Relaxed surfaces of LiTiTa2N4 (P-3m1)

Miller indices refer to the conventional cell with roughly a = 3.0 Å, c = 10.2 Å. A slab's termination, or an adsorbate's site, needn't be the most stable one. Unless it was free, the lattice is the bulk crystal's, which may come from another functional.

A (0001) slab (4 Li, 16 N, 8 Ta and 4 Ti atoms), relaxed in r2SCAN:
32
Lattice="3.0088 0 0 0 5.2114 0 0 0 35.5891" pbc="T T F"
Li 0 0.012 7.841
N 1.504 4.383 8.827
N 0 1.688 8.903
Ta 1.504 0.89 10.036
Ta 0 3.45 9.992
N 1.504 4.317 11.415
N 0 1.761 11.465
Ti 0 5.202 12.559
Ti 1.504 2.603 12.689
N 1.504 0.849 13.797
N 0 3.493 13.805
Ta 0 1.736 15.224
Ta 1.504 4.344 15.233
N 1.504 0.869 16.377
N 0 3.47 16.378
Li 0 0.008 17.797
Li 1.504 2.598 17.792
N 0 1.736 19.212
N 1.504 4.347 19.211
Ta 1.504 0.869 20.365
Ta 0 3.473 20.357
N 0 1.757 21.792
N 1.504 4.325 21.784
Ti 0 0.003 22.9
Ti 1.504 2.615 23.03
N 1.504 0.844 24.124
N 0 3.5 24.174
Ta 0 1.716 25.553
Ta 1.504 4.367 25.597
N 1.504 0.917 26.686
N 0 3.434 26.762
Li 1.504 2.594 27.749

A (0001) slab (2 Li, 8 N, 4 Ta and 2 Ti atoms), relaxed in r2SCAN with the first 8 atoms held:
16
Lattice="3.0088 0 0 -1.5044 2.6057 0 0 0 34.1721" pbc="T T F"
Ti 0 0 12.622
N 1.504 0.869 13.803
Ta 0 1.737 15.228
N 1.504 0.869 16.377
Li 0 0 17.795
N 0 1.737 19.212
Ta 1.504 0.869 20.361
N 0 1.737 21.786
Li 0 0 7.859
N 0 1.737 8.776
Ta 1.504 0.869 10.048
N 0 1.737 11.42
Ti 0 0 22.929
N 1.504 0.869 24.142
Ta 0 1.737 25.655
N 1.504 0.869 26.661
